Relaxed structures from a DFT study of Rh(C2H4) adsorbed on Rh(111)

They can include metastable forms and reference structures, such as a clean host or a free molecule. Learned potentials proposed many of the starting structures, and made any amorphous part.

A slab (C2H4Rh65), relaxed in rev-vdW-DF2 with the first 32 atoms held:
71
Lattice="10.7803 0 0 -5.3901 9.336 0 0 0 25" pbc="T T F"
Rh 0 1.556 6
Rh 2.695 1.556 6
Rh 5.39 1.556 6
Rh 8.085 1.556 6
Rh -1.347 3.89 6
Rh 1.347 3.89 6
Rh 4.043 3.89 6
Rh 6.738 3.89 6
Rh -2.695 6.224 6
Rh 0 6.224 6
Rh 2.695 6.224 6
Rh 5.39 6.224 6
Rh -4.043 8.558 6
Rh -1.348 8.558 6
Rh 1.348 8.558 6
Rh 4.043 8.558 6
Rh 1.347 0.778 8.2
Rh 4.043 0.778 8.2
Rh 6.738 0.778 8.2
Rh 9.433 0.778 8.2
Rh 0 3.112 8.2
Rh 2.695 3.112 8.2
Rh 5.39 3.112 8.2
Rh 8.085 3.112 8.2
Rh -1.347 5.446 8.2
Rh 1.347 5.446 8.2
Rh 4.043 5.446 8.2
Rh 6.738 5.446 8.2
Rh -2.695 7.78 8.2
Rh 0 7.78 8.2
Rh 2.695 7.78 8.2
Rh 5.39 7.78 8.2
Rh 2.692 0.002 10.365
Rh 5.387 0.004 10.364
Rh 8.086 0.013 10.381
Rh 10.774 0.002 10.363
Rh 1.333 2.332 10.379
Rh 4.037 2.337 10.368
Rh 6.743 2.338 10.376
Rh 9.425 2.337 10.365
Rh -0.012 4.663 10.385
Rh 2.684 4.668 10.367
Rh 5.388 4.667 10.365
Rh 8.076 4.67 10.361
Rh -1.351 7.006 10.364
Rh 1.341 7.007 10.367
Rh 4.035 7.011 10.366
Rh 6.733 7.005 10.367
Rh 2.712 1.565 12.537
Rh 5.384 1.562 12.532
Rh 4.029 3.898 12.533
Rh 6.719 3.902 12.538
Rh -2.707 6.238 12.533
Rh 0.002 6.245 12.538
Rh 2.689 6.223 12.533
Rh 5.377 6.228 12.532
Rh -4.044 8.548 12.534
Rh -1.349 8.564 12.533
Rh 1.343 8.565 12.535
Rh 4.038 8.552 12.538
Rh 0.072 1.507 12.552
Rh 8.044 1.547 12.564
Rh 1.334 3.888 12.557
Rh -1.362 3.982 12.556
Rh -1.173 2.411 14.452
H 8.382 0.377 15.755
C 8.38 1.455 15.934
H 7.393 1.924 15.92
C 9.471 2.087 16.552
H -0.43 1.514 16.859
H -1.428 3.065 17.029

A slab (C2H4Rh65), relaxed in rev-vdW-DF2 with the first 32 atoms held:
71
Lattice="10.7803 0 0 -5.3901 9.336 0 0 0 25" pbc="T T F"
Rh 0 1.556 6
Rh 2.695 1.556 6
Rh 5.39 1.556 6
Rh 8.085 1.556 6
Rh -1.347 3.89 6
Rh 1.347 3.89 6
Rh 4.043 3.89 6
Rh 6.738 3.89 6
Rh -2.695 6.224 6
Rh 0 6.224 6
Rh 2.695 6.224 6
Rh 5.39 6.224 6
Rh -4.043 8.558 6
Rh -1.348 8.558 6
Rh 1.348 8.558 6
Rh 4.043 8.558 6
Rh 1.347 0.778 8.2
Rh 4.043 0.778 8.2
Rh 6.738 0.778 8.2
Rh 9.433 0.778 8.2
Rh 0 3.112 8.2
Rh 2.695 3.112 8.2
Rh 5.39 3.112 8.2
Rh 8.085 3.112 8.2
Rh -1.347 5.446 8.2
Rh 1.347 5.446 8.2
Rh 4.043 5.446 8.2
Rh 6.738 5.446 8.2
Rh -2.695 7.78 8.2
Rh 0 7.78 8.2
Rh 2.695 7.78 8.2
Rh 5.39 7.78 8.2
Rh 2.683 0.001 10.367
Rh 8.077 0.002 10.363
Rh -1.351 2.338 10.364
Rh 1.341 2.339 10.367
Rh 4.034 2.342 10.366
Rh 6.733 2.337 10.367
Rh -0.003 4.672 10.364
Rh 2.696 4.681 10.382
Rh 5.383 4.668 10.362
Rh 8.082 4.671 10.365
Rh -1.353 7.005 10.368
Rh 1.353 7.006 10.376
Rh 4.035 7.005 10.365
Rh 6.723 7 10.379
Rh -0.002 9.335 10.365
Rh 5.377 9.331 10.385
Rh 0.002 1.577 12.538
Rh 2.689 1.556 12.533
Rh 5.377 1.561 12.532
Rh 8.073 1.572 12.533
Rh -1.348 3.896 12.533
Rh 1.343 3.897 12.535
Rh 4.038 3.885 12.539
Rh 6.735 3.882 12.534
Rh -2.678 6.234 12.538
Rh -0.007 6.23 12.533
Rh -1.362 8.566 12.533
Rh 1.328 8.571 12.537
Rh 2.656 6.213 12.564
Rh 5.463 6.175 12.551
Rh -4.056 8.555 12.557
Rh 4.027 8.65 12.555
Rh 4.206 7.106 14.451
H 1.894 6.858 15.833
H 2.816 5.261 15.857
C 2.856 6.35 15.94
C 3.944 6.986 16.56
H 3.851 8.008 16.941
H 4.776 6.403 16.965

A slab (C2H4Rh65), relaxed in rev-vdW-DF2 with the first 32 atoms held:
71
Lattice="10.7803 0 0 -5.3901 9.336 0 0 0 25" pbc="T T F"
Rh 0 1.556 6
Rh 2.695 1.556 6
Rh 5.39 1.556 6
Rh 8.085 1.556 6
Rh -1.347 3.89 6
Rh 1.347 3.89 6
Rh 4.043 3.89 6
Rh 6.738 3.89 6
Rh -2.695 6.224 6
Rh 0 6.224 6
Rh 2.695 6.224 6
Rh 5.39 6.224 6
Rh -4.043 8.558 6
Rh -1.348 8.558 6
Rh 1.348 8.558 6
Rh 4.043 8.558 6
Rh 1.347 0.778 8.2
Rh 4.043 0.778 8.2
Rh 6.738 0.778 8.2
Rh 9.433 0.778 8.2
Rh 0 3.112 8.2
Rh 2.695 3.112 8.2
Rh 5.39 3.112 8.2
Rh 8.085 3.112 8.2
Rh -1.347 5.446 8.2
Rh 1.347 5.446 8.2
Rh 4.043 5.446 8.2
Rh 6.738 5.446 8.2
Rh -2.695 7.78 8.2
Rh 0 7.78 8.2
Rh 2.695 7.78 8.2
Rh 5.39 7.78 8.2
Rh 2.689 0.005 10.366
Rh 5.389 -0.001 10.368
Rh 8.075 0 10.373
Rh 10.773 0.005 10.364
Rh 1.342 2.349 10.38
Rh 4.037 2.339 10.369
Rh 6.732 2.335 10.366
Rh 9.426 2.339 10.37
Rh -0.005 4.675 10.37
Rh 2.69 4.673 10.368
Rh 5.384 4.67 10.368
Rh 8.081 4.668 10.365
Rh -1.352 7.007 10.367
Rh 1.341 7.003 10.367
Rh 4.035 7.006 10.366
Rh 6.732 7.006 10.363
Rh 5.387 1.549 12.532
Rh -0.004 1.563 12.532
Rh 2.685 1.562 12.533
Rh 8.075 1.551 12.535
Rh -1.372 3.88 12.539
Rh 4.05 3.876 12.541
Rh 6.731 3.891 12.533
Rh -2.707 6.23 12.53
Rh 5.385 6.233 12.531
Rh -4.053 8.566 12.529
Rh -1.359 8.565 12.533
Rh 4.036 8.562 12.533
Rh 1.344 3.886 12.579
Rh -0.071 6.226 12.571
Rh 2.749 6.218 12.568
Rh 1.338 8.548 12.552
Rh 1.328 5.664 14.51
H 0.351 3.51 15.82
H 2.195 3.492 15.861
C 1.276 4.077 15.951
C 1.274 5.319 16.611
H 0.343 5.745 16.996
H 2.195 5.726 17.037

A slab (C2H4Rh65), relaxed in rev-vdW-DF2 with the first 32 atoms held:
71
Lattice="10.7803 0 0 -5.3901 9.336 0 0 0 25" pbc="T T F"
Rh 0 1.556 6
Rh 2.695 1.556 6
Rh 5.39 1.556 6
Rh 8.085 1.556 6
Rh -1.347 3.89 6
Rh 1.347 3.89 6
Rh 4.043 3.89 6
Rh 6.738 3.89 6
Rh -2.695 6.224 6
Rh 0 6.224 6
Rh 2.695 6.224 6
Rh 5.39 6.224 6
Rh -4.043 8.558 6
Rh -1.348 8.558 6
Rh 1.348 8.558 6
Rh 4.043 8.558 6
Rh 1.347 0.778 8.2
Rh 4.043 0.778 8.2
Rh 6.738 0.778 8.2
Rh 9.433 0.778 8.2
Rh 0 3.112 8.2
Rh 2.695 3.112 8.2
Rh 5.39 3.112 8.2
Rh 8.085 3.112 8.2
Rh -1.347 5.446 8.2
Rh 1.347 5.446 8.2
Rh 4.043 5.446 8.2
Rh 6.738 5.446 8.2
Rh -2.695 7.78 8.2
Rh 0 7.78 8.2
Rh 2.695 7.78 8.2
Rh 5.39 7.78 8.2
Rh 2.69 0.003 10.367
Rh 5.384 0.007 10.362
Rh 8.079 0.005 10.365
Rh 10.776 0.005 10.363
Rh 1.336 2.337 10.366
Rh 4.043 2.337 10.365
Rh 6.737 2.328 10.376
Rh 9.422 2.327 10.382
Rh -0.007 4.671 10.367
Rh 2.689 4.678 10.367
Rh 5.385 4.671 10.368
Rh 8.08 4.669 10.364
Rh -1.353 7.003 10.364
Rh 1.346 7.016 10.385
Rh 4.037 7.015 10.379
Rh 6.734 7.003 10.365
Rh 0.002 1.563 12.539
Rh 2.685 1.565 12.532
Rh 5.37 1.566 12.537
Rh -1.356 3.891 12.535
Rh 1.345 3.896 12.533
Rh 4.029 3.898 12.533
Rh 6.729 3.893 12.533
Rh -2.7 6.222 12.533
Rh -0.017 6.212 12.538
Rh 5.391 6.205 12.538
Rh -4.036 8.564 12.534
Rh -1.366 8.561 12.533
Rh 8.074 1.596 12.564
Rh 2.69 6.237 12.557
Rh 1.26 8.525 12.555
Rh 4.121 8.52 12.551
Rh 2.7 9.144 14.451
H 9.095 1.918 15.814
C 8.167 1.356 15.939
H 7.253 1.95 15.872
C 8.165 0.095 16.559
H 3.705 8.984 16.923
H 1.854 9.017 16.982

A slab (C2H4Rh65), relaxed in rev-vdW-DF2 with the first 32 atoms held:
71
Lattice="10.7803 0 0 -5.3901 9.336 0 0 0 25" pbc="T T F"
Rh 0 1.556 6
Rh 2.695 1.556 6
Rh 5.39 1.556 6
Rh 8.085 1.556 6
Rh -1.347 3.89 6
Rh 1.347 3.89 6
Rh 4.043 3.89 6
Rh 6.738 3.89 6
Rh -2.695 6.224 6
Rh 0 6.224 6
Rh 2.695 6.224 6
Rh 5.39 6.224 6
Rh -4.043 8.558 6
Rh -1.348 8.558 6
Rh 1.348 8.558 6
Rh 4.043 8.558 6
Rh 1.347 0.778 8.2
Rh 4.043 0.778 8.2
Rh 6.738 0.778 8.2
Rh 9.433 0.778 8.2
Rh 0 3.112 8.2
Rh 2.695 3.112 8.2
Rh 5.39 3.112 8.2
Rh 8.085 3.112 8.2
Rh -1.347 5.446 8.2
Rh 1.347 5.446 8.2
Rh 4.043 5.446 8.2
Rh 6.738 5.446 8.2
Rh -2.695 7.78 8.2
Rh 0 7.78 8.2
Rh 2.695 7.78 8.2
Rh 5.39 7.78 8.2
Rh 2.682 0.009 10.366
Rh 5.392 0.008 10.364
Rh 1.336 2.336 10.371
Rh 4.037 2.347 10.363
Rh 6.737 2.335 10.372
Rh 9.429 2.33 10.361
Rh -0.005 4.671 10.362
Rh 2.696 4.685 10.377
Rh 5.381 4.684 10.373
Rh 8.082 4.671 10.362
Rh -4.049 7.016 10.359
Rh -1.353 7.01 10.363
Rh 1.345 7.017 10.359
Rh 4.037 7.013 10.368
Rh 2.708 9.326 10.392
Rh 5.365 9.325 10.395
Rh -0.001 1.562 12.525
Rh 2.696 1.576 12.53
Rh 5.37 1.577 12.532
Rh 8.066 1.564 12.527
Rh -1.354 3.893 12.526
Rh 1.333 3.891 12.54
Rh 6.738 3.887 12.537
Rh -2.687 6.233 12.529
Rh -0.024 6.229 12.527
Rh 2.598 6.215 12.526
Rh 5.474 6.209 12.528
Rh -4.022 8.564 12.531
Rh -1.36 8.575 12.53
Rh 1.303 8.568 12.53
Rh 4.039 3.923 12.577
Rh 4.031 8.558 12.807
Rh 4.03 6.405 14.486
C 4.005 9.298 14.818
H 8.477 0.564 14.911
H 10.298 0.587 14.911
C 4.022 8.07 15.618
H 3.103 7.871 16.204
H 4.949 7.892 16.196
